Relaxed structures: Fddd Ag2SO4(011) on P-43n Ag3PO4(110)

1 cell of Ag2SO4(011) on 1 of Ag3PO4(110), with [100] along [001]; the film is strained by +4.5% and +3.6% in the plane and −7.5% along its normal. The learned potential PET-MAD placed the film on the substrate, for up to three pairs of terminations. DFT then relaxed up to 6 Å on each side of the interface, with the rest of the substrate held and the rest of the film rigid, and the same atoms of each slab alone.

The interface (56 Ag, 88 O, 12 P and 10 S atoms), relaxed in r2SCAN+rVV10:
166
Lattice="5.9819 0 0 0 8.4597 0 0 0 56" pbc="T T F"
Ag 5.541 6.856 6.672
O 1.556 8.362 6.89
O 4.981 4.511 6.958
Ag 3.026 3.537 7.333
Ag 5.742 1.019 7.449
O 3.6 1.22 7.672
O 0.921 3.062 7.855
O 3.572 7.17 7.9
P 2.695 8.443 7.922
P 5.959 4.258 8.122
O 0.85 5.512 8.379
Ag 3.128 5.499 9.329
O 2.064 0.127 9.359
O 5.114 3.979 9.417
Ag 5.921 7.225 9.449
Ag 1.935 2.198 10.133
Ag 4.878 1.975 10.158
O 2.109 4.237 11.083
O 5.065 8.457 11.101
Ag 2.924 7.513 11.298
Ag 5.949 5.133 11.37
P 0 0 12.368
O 0.893 1.264 12.368
O 3.885 2.966 12.368
P 2.991 4.23 12.368
O 3.885 5.494 12.368
O 0.893 7.196 12.368
Ag 2.991 1.058 13.425
Ag 0 3.172 13.425
O 5.088 0 13.631
O 2.097 4.23 13.631
Ag 1.496 6.345 14.483
Ag 4.486 6.345 14.483
O 2.097 0 15.334
O 5.088 4.23 15.334
Ag 0 1.058 15.54
Ag 2.991 3.172 15.54
P 2.991 0 16.597
O 3.885 1.264 16.597
O 0.893 2.966 16.597
P 0 4.23 16.597
O 0.893 5.494 16.597
O 3.885 7.196 16.597
Ag 2.991 5.287 17.655
Ag 0 7.402 17.655
O 2.097 0 17.861
O 5.088 4.23 17.861
Ag 1.496 2.115 18.712
Ag 4.486 2.115 18.712
O 5.088 0 19.564
O 2.097 4.23 19.564
Ag 0 5.287 19.77
Ag 2.991 7.402 19.77
P 0 0 20.827
O 0.893 1.264 20.827
O 3.885 2.966 20.827
P 2.991 4.23 20.827
O 3.885 5.494 20.827
O 0.893 7.196 20.827
Ag 2.991 1.058 21.885
Ag 0 3.172 21.885
O 5.088 0 22.091
O 2.097 4.23 22.091
Ag 1.496 6.345 22.942
Ag 4.486 6.345 22.942
O 2.097 0 23.794
O 5.088 4.23 23.794
Ag 0 1.058 24
Ag 2.991 3.172 24
P 2.991 0 25.057
O 3.885 1.264 25.057
O 0.893 2.966 25.057
P 0 4.23 25.057
O 0.893 5.494 25.057
O 3.885 7.196 25.057
Ag 2.985 5.204 26.053
Ag 5.962 7.315 26.203
O 2.083 0.019 26.325
O 5.09 4.244 26.328
Ag 1.833 2.114 27.169
Ag 4.781 2.166 27.198
O 5.05 0.039 27.966
O 2.14 4.137 28.083
Ag 2.846 7.28 28.084
Ag 0.138 5.277 28.331
O 3.947 5.615 29.075
P 5.817 0.086 29.314
O 0.758 1.339 29.297
P 3.127 4.325 29.281
O 4.035 3.092 29.401
O 0.689 7.277 29.488
Ag 2.809 1.015 30.006
O 4.782 0.221 30.462
Ag 0.112 3.235 30.498
O 2.268 4.497 30.565
Ag 2.127 6.695 31.201
O 1.107 1.032 32.135
O 0.001 5.062 32.052
Ag 4.921 7.395 32.216
Ag 2.497 3.326 32.421
O 2.533 7.809 33.17
O 4.704 3.43 33.317
S 1.605 0.501 33.408
S 5.553 4.634 33.402
O 4.812 5.796 34.005
O 2.347 1.583 34.128
O 0.475 0.013 34.257
O 0.756 4.325 34.26
Ag 2.527 5.761 34.542
Ag 4.658 1.416 34.623
O 3.367 3.709 35.917
O 3.635 7.916 35.909
Ag 1.236 2.659 36.036
Ag 5.766 6.869 36.034
O 5.069 2.36 36.977
O 1.931 6.592 36.972
S 4.23 3.581 37.113
S 2.771 7.811 37.112
O 1.928 0.57 37.251
O 5.073 4.798 37.25
Ag 5.719 0.498 38.347
O 3.373 3.473 38.321
Ag 1.281 4.731 38.346
O 3.626 7.703 38.321
Ag 2.729 1.531 39.534
Ag 4.271 5.761 39.532
O 0.635 2.791 39.562
O 0.385 7.02 39.562
O 4.922 1.458 40.629
O 2.078 5.686 40.633
S 5.761 2.678 40.769
S 1.239 6.907 40.77
O 4.919 3.896 40.907
O 2.082 8.124 40.907
O 0.635 2.569 41.977
Ag 2.728 3.824 42.003
O 0.382 6.799 41.977
Ag 4.272 8.056 42.003
Ag 1.28 0.627 43.188
O 3.376 1.887 43.218
Ag 5.72 4.857 43.191
O 3.626 6.117 43.218
O 5.069 0.552 44.29
O 1.931 4.784 44.285
S 4.23 1.773 44.427
S 2.771 6.004 44.425
O 5.073 2.991 44.564
O 1.928 7.222 44.564
O 3.367 1.658 45.634
O 3.632 5.886 45.634
Ag 1.333 3.057 45.798
Ag 5.664 7.281 45.8
Ag 4.487 3.983 46.816
Ag 2.495 8.216 46.814
O 0.374 1.212 46.904
O 0.634 5.427 46.902
O 2.228 4.075 48.127
O 4.758 8.302 48.101
S 5.614 1.053 48.196
S 1.367 5.282 48.201
O 4.717 2.24 48.403
O 2.259 6.475 48.402
Ag 2.593 1.745 48.873
Ag 4.385 5.98 48.867
O 0.594 0.935 49.305
O 0.398 5.174 49.305

The strained slab of Fddd Ag2SO4(011) alone (20 Ag, 40 O and 10 S atoms), relaxed in r2SCAN+rVV10:
70
Lattice="5.9819 0 0 0 8.4597 0 0 0 30.24" pbc="T T F"
O 0.41 0.157 6.588
O 0.598 4.395 6.589
Ag 2.597 3.587 7.038
Ag 4.393 7.815 7.042
O 4.729 3.1 7.514
O 2.261 7.325 7.516
S 1.362 0.054 7.707
S 5.632 4.285 7.711
O 2.213 1.271 7.796
O 4.784 5.502 7.813
O 0.406 4.125 8.996
O 0.612 8.367 8.997
Ag 4.459 1.375 9.087
Ag 2.532 5.599 9.088
Ag 1.341 2.268 10.078
Ag 5.667 6.502 10.079
O 3.372 3.694 10.253
O 3.638 7.926 10.253
O 5.073 2.354 11.328
O 1.935 6.586 11.324
S 4.234 3.575 11.465
S 2.775 7.806 11.464
O 1.932 0.564 11.602
O 5.078 4.793 11.602
Ag 5.723 0.493 12.698
O 3.377 3.468 12.672
Ag 1.285 4.725 12.698
O 3.63 7.697 12.672
Ag 2.733 1.525 13.886
O 0.639 2.785 13.913
Ag 4.275 5.755 13.883
O 0.39 7.015 13.913
O 4.926 1.452 14.98
O 2.082 5.68 14.985
S 5.766 2.672 15.12
S 1.243 6.901 15.122
O 4.923 3.89 15.259
O 2.087 8.119 15.259
O 0.639 2.564 16.329
O 0.387 6.794 16.329
Ag 2.732 3.819 16.355
Ag 4.276 8.051 16.354
Ag 1.284 0.622 17.54
Ag 5.724 4.851 17.542
O 3.381 1.881 17.57
O 3.63 6.111 17.57
O 5.073 0.547 18.642
O 1.935 4.778 18.637
S 4.234 1.767 18.778
S 2.775 5.998 18.777
O 5.078 2.985 18.915
O 1.932 7.216 18.915
O 3.371 1.653 19.986
O 3.636 5.881 19.985
Ag 1.337 3.052 20.149
Ag 5.668 7.276 20.152
Ag 4.491 3.977 21.167
Ag 2.499 8.21 21.166
O 0.378 1.206 21.255
O 0.638 5.421 21.254
S 5.619 1.047 22.547
O 2.232 4.069 22.478
O 4.763 8.296 22.453
S 1.372 5.277 22.553
O 4.721 2.235 22.755
O 2.263 6.47 22.754
Ag 2.597 1.74 23.225
Ag 4.389 5.975 23.219
O 0.599 0.929 23.657
O 0.403 5.168 23.657
